Relaxed structures from a DFT study of interstitial Cu at the I1 stacking fault on (0001) in InN (P63mc)

They can include metastable forms and reference structures, such as a clean host or a free molecule. Learned potentials proposed many of the starting structures, and made any amorphous part.

A guest at one site (CuIn108N108, charge +1), relaxed in r2SCAN:
217
Lattice="10.6427 -6.1446 0 0 12.2892 0 -1.7738 1.0241 25.7689" pbc="T T T"
N 5.321 -3.066 2.161
N 8.87 -3.068 2.161
N 0.001 0.005 2.164
N 3.547 0.006 2.164
N 7.094 0.006 2.163
N 1.775 3.076 2.166
N 5.32 3.076 2.164
N 8.867 3.076 2.161
N 0.001 6.149 2.161
N 3.547 6.148 2.164
N 7.093 6.149 2.161
N 1.773 9.223 2.161
In 7.095 -4.091 2.843
In 1.775 -1.019 2.849
In 5.32 -1.019 2.848
In 8.869 -1.019 2.842
In 0 2.054 2.849
In 7.094 2.054 2.848
In 1.773 5.125 2.849
In 5.321 5.124 2.849
In 8.868 5.125 2.842
In 0 8.198 2.843
In 3.547 8.198 2.842
In 3.548 2.053 2.854
N 7.095 -4.091 5.013
N 1.775 -1.019 5.022
N 5.32 -1.019 5.022
N 8.869 -1.019 5.012
N 0 2.055 5.022
N 3.548 2.053 5.03
N 7.095 2.055 5.022
N 1.773 5.124 5.022
N 5.322 5.124 5.022
N 8.869 5.125 5.012
N 0 8.198 5.013
N 3.548 8.198 5.012
In 5.321 -3.071 5.696
In 8.866 -3.065 5.696
In -0.003 0.003 5.694
In 3.547 0.003 5.706
In 7.098 0.003 5.694
In 1.772 3.078 5.706
In 5.323 3.078 5.706
In 8.872 3.079 5.696
In -0.004 6.151 5.696
In 3.547 6.153 5.694
In 7.098 6.151 5.696
In 1.774 9.218 5.696
N 8.863 -3.064 7.869
N 3.547 0.002 7.89
N 7.101 0.001 7.867
N 1.771 3.079 7.89
N 5.324 3.079 7.89
N 8.874 3.08 7.868
N -0.006 6.153 7.869
N 3.547 6.157 7.867
N 7.1 6.153 7.869
N 1.774 9.216 7.869
N 5.321 9.216 7.868
N -0.006 12.29 7.867
In 5.334 -1.028 8.539
In -0.014 2.046 8.539
In 7.109 2.046 8.54
In 3.548 2.053 8.547
In 1.772 5.141 8.539
In 5.323 5.141 8.54
In 1.761 11.261 8.539
In 7.095 -4.091 8.556
In 8.872 -1.021 8.56
In 8.866 5.124 8.56
In 0 8.198 8.556
In 3.548 8.202 8.56
N 7.095 -4.091 10.729
N 5.349 -1.042 10.716
N 8.871 -1.02 10.734
N -0.034 2.041 10.716
N 7.129 2.041 10.716
N 3.548 2.054 10.745
N 8.867 5.124 10.734
N 1.768 5.161 10.716
N 5.327 5.161 10.716
N 0 8.198 10.729
N 3.548 8.2 10.734
N 1.746 11.247 10.716
In 3.548 -0.103 11.346
In 1.681 3.131 11.346
In 5.414 3.131 11.347
In 8.852 -3.063 11.43
In -0.005 0.002 11.428
In 7.1 0.002 11.428
In 8.886 3.081 11.43
In -0.012 6.162 11.43
In 3.548 6.155 11.428
In 7.107 6.162 11.43
In 1.769 9.205 11.43
In 5.327 9.205 11.43
Cu 3.544 2.051 12.843
N 5.325 -3.052 13.606
N 8.88 -3.079 13.606
N 3.547 0.028 13.605
N 7.129 -0.014 13.602
N 1.794 3.066 13.604
N 5.301 3.065 13.604
N 8.857 3.066 13.606
N 0.015 6.145 13.606
N 7.079 6.145 13.606
N 3.547 6.188 13.602
N 1.77 9.237 13.606
N -0.034 12.274 13.602
In 7.11 -2.057 14.318
In 3.547 -2.044 14.314
In 8.889 1.022 14.318
In -0.001 4.101 14.314
In 7.095 4.101 14.314
In 1.769 7.194 14.318
In 5.325 7.194 14.318
In 8.849 7.167 14.318
In -0.016 10.232 14.318
In 1.684 0.977 14.389
In 5.41 0.978 14.389
In 3.547 4.203 14.388
N 8.865 -5.119 16.482
N 3.547 -2.039 16.476
N 7.099 -2.045 16.482
N 1.763 1.023 16.523
N 5.332 1.023 16.523
N 8.872 1.026 16.482
N 0.003 4.099 16.476
N 3.547 4.114 16.523
N 7.091 4.099 16.476
N 1.775 7.178 16.482
N 5.32 7.178 16.482
N -0.005 10.244 16.482
In 5.323 -3.063 17.184
In 8.872 -3.072 17.184
In 3.547 -0.002 17.199
In 7.115 -0.007 17.207
In 1.768 3.08 17.199
In 5.327 3.08 17.199
In 8.865 3.073 17.184
In 0.005 6.149 17.184
In 7.09 6.149 17.184
In 3.547 6.172 17.207
In 1.771 9.227 17.184
In -0.02 12.282 17.207
N 5.321 -3.066 19.347
N 8.87 -3.068 19.347
N 8.867 3.076 19.347
N 0.001 6.149 19.347
N 7.093 6.149 19.347
N 1.773 9.223 19.347
N -0.005 0.002 19.363
N 3.547 0.004 19.357
N 7.099 0.002 19.363
N 1.773 3.078 19.357
N 5.322 3.078 19.357
N 3.547 6.154 19.363
In 8.864 -5.115 20.051
In 3.547 -2.045 20.051
In 7.096 -2.048 20.052
In 1.772 1.028 20.051
In 5.322 1.028 20.051
In 8.873 1.03 20.052
In -0.002 4.102 20.051
In 3.547 4.103 20.051
In 7.097 4.102 20.051
In 1.77 7.177 20.051
In 5.324 7.177 20.052
In -0.002 10.242 20.052
N 8.867 -5.115 22.215
N 3.547 -2.044 22.214
N 7.095 -2.045 22.215
N 1.773 1.029 22.214
N 5.321 1.029 22.214
N 8.87 1.029 22.215
N -0.001 4.102 22.214
N 3.547 4.101 22.214
N 7.095 4.102 22.214
N 1.772 7.174 22.214
N 5.322 7.174 22.215
N 0 10.245 22.215
In 5.321 -3.067 22.908
In 8.869 -3.067 22.909
In -0.001 0.005 22.906
In 3.547 0.005 22.907
In 7.095 0.005 22.906
In 1.773 3.077 22.907
In 5.321 3.077 22.907
In 8.868 3.077 22.908
In 0 6.149 22.909
In 3.547 6.15 22.906
In 7.095 6.15 22.909
In 1.773 9.222 22.909
N 5.321 -3.067 25.074
N 8.87 -3.067 25.075
N 0 0.006 25.072
N 3.547 0.006 25.073
N 7.095 0.005 25.073
N 1.774 3.077 25.074
N 5.32 3.077 25.073
N 8.869 3.077 25.074
N 0 6.148 25.075
N 3.547 6.149 25.072
N 7.095 6.15 25.075
N 1.774 9.221 25.075
In 3.547 -2.042 25.761
In 7.096 -2.043 25.761
In -1.773 1.029 25.763
In 1.773 1.03 25.763
In 5.321 1.029 25.762
In 0.001 4.101 25.765
In 3.547 4.101 25.763
In 7.094 4.101 25.761
In -1.774 7.173 25.761
In 1.774 7.173 25.763
In 5.32 7.173 25.761
In 0 10.247 25.761
